Relaxed surfaces of PdSi64 (P-43m)

Miller indices refer to the conventional cell with roughly a = 11.0 Å. A slab's termination, or an adsorbate's site, needn't be the most stable one. Unless it was free, the lattice is the bulk crystal's, which may come from another functional.

A (100) slab (1 Pd and 64 Si atoms), relaxed in r2SCAN with the first 24 atoms held:
65
Lattice="10.9106 0 0 0 10.9106 0 0 0 25.1906" pbc="T T F"
Si 2.727 0 11.176
Si 8.184 0 11.176
Si 0 2.727 11.176
Si 5.455 2.729 11.176
Si 2.729 5.455 11.176
Si 8.182 5.455 11.176
Si 0 8.184 11.176
Si 5.455 8.182 11.176
Si 1.367 1.367 12.539
Si 6.811 1.36 12.532
Si 4.091 4.091 12.54
Si 9.551 4.1 12.532
Si 1.36 6.811 12.532
Si 6.819 6.819 12.54
Si 9.543 9.543 12.539
Si 4.1 9.551 12.532
Si 0 0 13.883
Si 5.455 0 13.905
Si 2.728 2.728 13.903
Si 8.147 2.763 13.868
Si 0 5.455 13.905
Si 5.455 5.455 13.903
Si 2.763 8.147 13.868
Si 8.182 8.182 13.903
Si 9.464 9.464 6.652
Si 5.883 0.421 8.345
Si 5.001 5.001 8.33
Si 0.421 5.883 8.345
Si 8.651 8.651 8.723
Si 10.341 10.341 8.677
Si 7.429 2.054 9.055
Si 3.403 3.403 9.072
Si 2.054 7.429 9.055
Si 4.189 1.319 9.769
Si 9.524 1.335 9.798
Si 6.711 4.147 9.766
Si 1.319 4.189 9.769
Si 4.147 6.711 9.766
Si 9.656 6.794 9.798
Si 1.335 9.524 9.798
Si 6.794 9.656 9.798
Si 9.522 1.433 15.184
Si 6.798 4.091 15.199
Si 4.091 6.798 15.199
Si 1.433 9.522 15.184
Si 4.048 1.338 15.332
Si 1.338 4.048 15.332
Si 9.519 6.811 15.342
Si 6.811 9.519 15.342
Si 5.421 2.815 16.638
Si 2.815 5.421 16.638
Si 10.855 8.311 16.645
Si 8.311 10.855 16.645
Si 8.182 5.319 16.671
Si 5.319 8.182 16.671
Pd 10.75 10.75 16.654
Si 2.602 0.043 16.781
Si 0.043 2.602 16.781
Si 7.512 1.989 17.359
Si 6.092 6.092 17.404
Si 1.989 7.512 17.359
Si 9.099 3.555 17.982
Si 3.555 9.099 17.982
Si 4.504 4.504 18.07
Si 1.185 1.185 18.338

A (111) slab (2 Pd and 128 Si atoms), relaxed in r2SCAN with the first 65 atoms held:
130
Lattice="15.4299 0 0 7.7149 13.3627 0 0 0 24.6324" pbc="T T F"
Si 0 0 10.309
Si 3.857 0.001 10.311
Si 7.715 -0.001 10.311
Si 11.572 0.001 10.311
Si 1.929 3.34 10.311
Si 5.772 3.332 10.322
Si 9.658 3.332 10.322
Si 13.501 3.34 10.311
Si 3.857 6.682 10.311
Si 7.715 6.698 10.322
Si 11.573 6.682 10.311
Si 15.43 6.682 10.311
Si 5.787 10.022 10.311
Si 9.643 10.022 10.311
Si 13.502 10.021 10.311
Si 17.358 10.021 10.311
Si 1.927 1.113 11.093
Si 5.787 1.109 11.099
Si 9.642 1.109 11.099
Si 13.502 1.113 11.093
Si 3.854 4.458 11.099
Si 11.576 4.458 11.099
Si 15.43 4.458 11.086
Si 5.781 7.796 11.099
Si 9.649 7.796 11.099
Si 13.501 7.795 11.098
Si 17.359 7.795 11.098
Si 7.715 11.137 11.093
Si 11.575 11.134 11.086
Si 15.43 11.136 11.098
Si 19.284 11.134 11.086
Si 7.715 4.454 11.193
Si 1.943 1.122 13.448
Si 13.486 1.122 13.448
Si 15.43 4.513 13.439
Si 7.715 11.119 13.448
Si 11.623 11.106 13.439
Si 19.237 11.106 13.439
Si 5.786 1.114 13.459
Si 9.644 1.114 13.459
Si 3.857 4.454 13.459
Si 7.715 4.454 13.522
Si 11.572 4.454 13.459
Si 5.787 7.795 13.459
Si 9.643 7.795 13.459
Si 13.502 7.795 13.459
Si 17.358 7.795 13.459
Si 15.43 11.134 13.459
Si 15.43 2.317 14.215
Si 13.492 5.576 14.25
Si 17.368 5.576 14.25
Si 11.575 8.897 14.25
Si 15.43 8.908 14.248
Si 19.284 8.897 14.25
Si 9.722 12.204 14.215
Si 21.138 12.204 14.215
Si 13.513 12.253 14.25
Si 17.347 12.253 14.25
Si 3.861 2.229 14.25
Si 7.715 2.217 14.255
Si 11.569 2.229 14.25
Si 5.777 5.573 14.255
Si 9.653 5.573 14.255
Si 7.715 8.904 14.25
Pd 0 0 15.035
Si 3.813 2.202 6.784
Si 11.617 2.202 6.784
Si 15.43 8.908 6.768
Si 7.715 8.96 6.784
Si 7.715 2.299 7.145
Si 5.848 5.532 7.145
Si 9.582 5.532 7.145
Si 15.43 2.268 7.516
Si 9.679 12.229 7.516
Si 21.181 12.229 7.516
Si 13.517 5.555 7.581
Si 17.343 5.555 7.581
Si 11.569 8.929 7.581
Si 19.291 8.929 7.581
Si 13.482 12.242 7.581
Si 17.378 12.242 7.581
Si 5.675 3.277 7.755
Si 9.755 3.277 7.755
Si 7.715 6.809 7.755
Si 0 0 7.906
Si 3.854 0.129 7.93
Si 7.715 0.073 7.921
Si 11.576 0.129 7.93
Si 2.039 3.273 7.93
Si 13.391 3.273 7.93
Si 3.921 6.645 7.921
Si 11.509 6.645 7.921
Si 15.43 6.827 7.923
Si 13.627 9.949 7.923
Si 17.233 9.949 7.923
Si 5.9 9.961 7.93
Si 9.53 9.961 7.93
Pd 7.715 4.454 8.841
Si 3.988 2.303 16.622
Si 11.442 2.303 16.622
Si 13.621 5.656 16.635
Si 17.239 5.656 16.635
Si 7.715 8.757 16.622
Si 15.43 8.908 16.625
Si 11.709 8.968 16.635
Si 19.151 8.968 16.635
Si 13.518 12.101 16.635
Si 17.342 12.101 16.635
Si 15.43 2.12 16.689
Si 7.715 2.357 16.666
Si 5.899 5.503 16.666
Si 9.531 5.503 16.666
Si 9.551 12.303 16.689
Si 21.309 12.303 16.689
Si 7.715 0.049 16.841
Si 3.9 6.657 16.841
Si 11.53 6.657 16.841
Si 3.87 0.001 16.887
Si 11.56 0.001 16.887
Si 1.936 3.352 16.887
Si 13.494 3.352 16.887
Si 5.78 10.011 16.887
Si 9.65 10.011 16.887
Si 5.816 3.358 17.659
Si 9.614 3.358 17.659
Si 7.715 6.647 17.659
Si 15.43 6.77 17.663
Si 13.578 9.978 17.663
Si 17.282 9.978 17.663
Si 0 0 17.784

A (211) slab (3 Pd and 192 Si atoms), relaxed in r2SCAN with the first 65 atoms held:
195
Lattice="15.4299 0 0 0 18.8977 0 0 0 26.6641" pbc="T T F"
Si 1.929 2.362 11.639
Si 5.781 2.363 11.641
Si 9.649 2.363 11.641
Si 13.501 2.362 11.639
Si 1.928 4.724 11.64
Si 5.787 4.724 11.64
Si 9.643 4.724 11.64
Si 13.502 4.724 11.64
Si 2.007 11.779 11.594
Si 5.798 11.813 11.643
Si 9.632 11.813 11.643
Si 13.423 11.779 11.594
Si 1.943 14.185 11.631
Si 5.786 14.174 11.639
Si 9.644 14.174 11.639
Si 13.486 14.185 11.631
Si 3.855 5.514 12.741
Si 7.715 5.515 12.749
Si 11.575 5.514 12.741
Si 0 5.512 12.753
Si 0 7.873 12.753
Si 3.857 7.875 12.753
Si 7.715 7.874 12.752
Si 11.572 7.875 12.753
Pd 0 12.598 12.753
Si 7.715 14.949 12.756
Si 3.861 14.962 12.756
Si 11.569 14.962 12.756
Si 0 15.056 12.753
Si 3.857 17.322 12.752
Si 7.715 17.302 12.811
Si 11.572 17.322 12.752
Si 0 17.385 12.753
Si 1.928 1.576 13.866
Si 5.787 1.575 13.866
Si 9.643 1.575 13.866
Si 13.502 1.576 13.866
Si 1.927 8.656 13.866
Si 5.787 8.662 13.861
Si 9.642 8.662 13.861
Si 13.502 8.656 13.866
Si 1.943 11.012 13.875
Si 5.786 11.023 13.867
Si 9.644 11.023 13.867
Si 13.486 11.012 13.875
Si 1.938 18.118 13.871
Si 5.777 18.113 13.875
Si 9.653 18.113 13.875
Si 13.492 18.118 13.871
Si 0 2.362 14.98
Si 3.855 2.35 14.978
Si 7.715 2.357 14.981
Si 11.575 2.35 14.978
Si 0 4.724 14.979
Si 3.807 4.704 14.951
Si 7.715 4.712 14.963
Si 11.623 4.704 14.951
Si 3.861 11.814 14.982
Si 7.715 11.818 14.97
Si 11.569 11.814 14.982
Si 0 14.185 14.997
Si 3.858 14.174 14.98
Si 7.715 14.174 14.981
Si 11.572 14.174 14.98
Si 0 11.779 15.07
Si 7.765 3.237 6.289
Si 9.706 1.686 6.609
Si 1.877 1.709 6.961
Si 13.457 11.104 7
Si 1.971 11.109 7.064
Si 14.216 18.168 7.235
Si 6.016 1.83 7.26
Si 5.107 8.697 7.264
Si 10.317 8.679 7.253
Si 6.637 18.544 7.538
Si 8.921 18.634 7.578
Si 13.647 1.409 7.705
Si 12.595 9.13 7.736
Si 9.682 10.8 7.744
Si 1.048 18.643 7.736
Si 2.834 9.134 7.751
Si 5.676 10.831 7.765
Si 0.019 4.967 7.944
Si 7.679 14.248 8.02
Si 11.467 2.256 8.116
Si 3.844 2.277 8.187
Si 0.102 2.647 8.237
Si 15.413 11.667 8.236
Si 11.63 11.929 8.23
Si 3.783 12.068 8.206
Si 3.911 14.377 8.23
Si 7.693 11.887 8.336
Si 7.778 4.289 8.445
Pd 8.056 1.919 8.491
Si 11.618 4.483 8.733
Si 0.004 13.963 8.651
Si 11.518 14.185 8.686
Si 3.852 4.517 8.76
Si 5.894 5.431 9.366
Si 9.604 5.448 9.368
Si 1.832 5.485 9.367
Si 13.628 5.451 9.372
Si 5.775 7.813 9.36
Si 9.666 7.824 9.369
Si 13.474 7.805 9.426
Si 1.965 14.97 9.361
Si 5.865 14.96 9.373
Si 9.467 14.985 9.376
Si 13.527 15.045 9.402
Si 1.91 17.323 9.438
Si 5.869 17.334 9.43
Si 9.605 17.347 9.437
Si 13.562 17.399 9.38
Si 1.965 7.825 9.45
Si 3.939 11.03 10.436
Si 3.868 1.579 10.499
Si 11.556 1.601 10.48
Si 15.419 1.655 10.466
Si 3.909 8.644 10.55
Si 7.714 8.621 10.47
Si 11.544 8.631 10.547
Si 15.426 8.636 10.496
Si 0.001 10.999 10.512
Si 7.716 10.992 10.544
Si 11.498 11.013 10.471
Si 3.888 18.106 10.486
Si 11.583 18.116 10.482
Si 15.428 18.185 10.561
Si 7.692 1.514 10.724
Si 7.72 18.091 10.659
Si 13.527 5.536 16.019
Si 1.897 5.487 16.136
Si 5.722 5.485 16.068
Si 1.893 7.874 16.069
Si 5.749 7.859 16.119
Si 13.467 7.897 16.137
Si 9.694 7.99 16.054
Si 1.953 14.932 16.148
Si 5.784 14.972 16.064
Si 9.63 14.96 16.097
Si 13.493 14.957 16.095
Si 1.949 17.315 16.063
Si 5.758 17.325 16.124
Si 9.625 17.342 16.076
Si 13.494 17.318 16.109
Si 10.022 5.672 16.317
Si 0.119 1.6 17.236
Si 3.713 1.603 17.239
Si 7.748 1.597 17.241
Si 7.705 8.663 17.195
Si 15.415 8.656 17.223
Si 3.833 8.754 17.18
Si 7.57 11.026 17.245
Si 11.626 11.004 17.227
Si 3.83 18.136 17.221
Si 7.694 18.129 17.199
Si 11.575 18.161 17.194
Si 15.425 18.153 17.167
Si 11.409 1.61 17.278
Pd 7.918 5.345 17.298
Si 11.537 8.669 17.298
Si 0.08 11.012 17.316
Si 3.85 11.107 17.252
Si 13.476 2.51 17.821
Si 5.724 2.576 17.901
Si 9.609 11.851 17.946
Si 13.546 12.097 17.922
Si 1.931 4.459 18.341
Si 13.396 4.79 18.28
Si 5.745 14.136 18.301
Si 1.832 13.957 18.394
Si 9.696 14.11 18.361
Si 13.498 14.373 18.408
Si 5.684 4.816 18.518
Si 11.19 5.668 18.539
Si 1.964 11.646 18.53
Si 5.735 11.768 18.528
Si 9.554 1.957 18.715
Si 1.906 2.152 18.669
Si 0.061 5.73 18.83
Si 9.415 4.241 18.931
Si 8.607 7.343 18.915
Si 2.886 7.454 18.852
Si 3.72 15.198 18.858
Si 7.743 15.224 18.876
Si 0.914 16.879 18.873
Si 10.662 16.864 18.885
Si 8.383 17.352 19.337
Si 10.895 7.796 19.438
Si 0.608 7.866 19.365
Si 3.183 17.345 19.365
Si 3.674 5.466 19.567
Si 0.049 14.919 19.593
Si 11.518 14.893 19.635
Si 7.618 5.44 19.837

A (110) slab (2 Pd and 128 Si atoms), relaxed in r2SCAN with the first 65 atoms held:
130
Lattice="10.9106 0 0 0 15.4299 0 0 0 27.793" pbc="T T F"
Si 2.763 0 10.947
Si 8.182 0 10.997
Si 4.1 1.938 10.995
Si 9.543 1.927 10.994
Si 2.727 3.857 10.997
Si 8.184 3.857 10.997
Si 4.1 5.777 11
Si 9.543 5.787 11.001
Si 2.763 7.715 11.048
Si 8.182 7.715 10.998
Si 9.543 9.642 11.001
Si 4.1 9.653 11
Si 2.727 11.572 10.997
Si 8.184 11.572 10.997
Si 4.1 13.492 10.995
Si 9.543 13.502 10.994
Si 1.419 0 12.848
Si 6.817 0 12.921
Si 0 1.943 12.912
Si 5.455 1.928 12.927
Si 1.367 3.861 12.927
Si 6.811 3.86 12.917
Si 0 5.786 12.926
Si 5.455 5.787 12.927
Si 1.36 7.715 12.938
Si 6.819 7.715 12.926
Si 0 9.644 12.926
Si 5.455 9.643 12.927
Si 1.367 11.569 12.927
Si 6.811 11.569 12.917
Si 0 13.486 12.912
Si 5.455 13.502 12.927
Pd 0 0 14.855
Si 2.748 0 14.855
Si 8.162 0 14.855
Si 4.093 1.934 14.855
Si 9.492 2.007 14.855
Si 2.728 3.858 14.855
Si 8.147 3.908 14.855
Si 4.091 5.786 14.855
Si 9.551 5.798 14.855
Si 2.729 7.715 14.855
Si 8.182 7.715 14.855
Si 4.091 9.644 14.855
Si 9.551 9.632 14.855
Si 8.147 11.522 14.855
Si 2.728 11.572 14.855
Si 9.492 13.423 14.855
Si 4.093 13.496 14.855
Si 6.817 0 16.789
Si 0 1.943 16.798
Si 5.455 1.928 16.783
Si 1.367 3.861 16.782
Si 6.811 3.86 16.793
Si 0 5.786 16.784
Si 5.455 5.787 16.783
Si 1.36 7.715 16.772
Si 6.819 7.715 16.784
Si 0 9.644 16.784
Si 5.455 9.643 16.783
Si 1.367 11.569 16.782
Si 6.811 11.569 16.793
Si 0 13.486 16.798
Si 5.455 13.502 16.783
Si 1.419 0 16.862
Si 2.553 3.839 6.939
Si 8.044 7.715 6.896
Si 2.553 11.591 6.939
Si 2.608 0 6.972
Si 8.039 0 6.97
Si 8.067 3.838 6.972
Si 2.392 7.715 6.965
Si 8.067 11.592 6.972
Pd 10.701 7.715 7.365
Si 9.244 5.766 7.528
Si 9.244 9.663 7.528
Si 3.599 5.804 7.624
Si 3.599 9.626 7.624
Si 3.704 1.939 7.666
Si 9.167 1.908 7.675
Si 3.704 13.491 7.666
Si 9.167 13.522 7.675
Si 1.405 0 9.017
Si 6.858 0 9.033
Si 1.416 3.852 9.023
Si 6.84 3.892 9.018
Si 5.462 5.823 9.046
Si 6.876 7.715 9.02
Si 5.462 9.607 9.046
Si 6.84 11.538 9.018
Si 1.416 11.578 9.023
Si 0.066 1.929 9.091
Si 5.525 1.944 9.081
Si 0.067 5.772 9.136
Si 0.067 9.658 9.136
Si 0.066 13.501 9.091
Si 5.525 13.486 9.081
Si 1.436 7.715 9.185
Si 2.857 0 18.747
Si 8.24 0 18.69
Si 9.571 1.931 18.743
Si 2.8 3.862 18.686
Si 8.242 3.863 18.688
Si 4.131 5.794 18.742
Si 9.589 5.787 18.746
Si 2.783 7.715 18.681
Si 8.248 7.715 18.686
Si 4.131 9.636 18.742
Si 9.589 9.643 18.746
Si 2.8 11.568 18.686
Si 8.242 11.567 18.688
Si 9.571 13.499 18.743
Si 4.164 1.949 18.763
Si 4.164 13.481 18.763
Si 1 0 20.094
Si 6.432 0 20.117
Si 0.982 3.872 20.096
Si 6.432 3.856 20.113
Si 0.974 7.715 20.105
Si 6.431 7.715 20.102
Si 0.982 11.558 20.096
Si 6.432 11.574 20.113
Si 5.334 1.932 20.833
Si 10.801 1.93 20.764
Si 5.321 5.788 20.796
Si 10.775 5.789 20.804
Si 5.321 9.641 20.796
Si 10.775 9.641 20.804
Si 5.334 13.498 20.833
Si 10.801 13.5 20.764
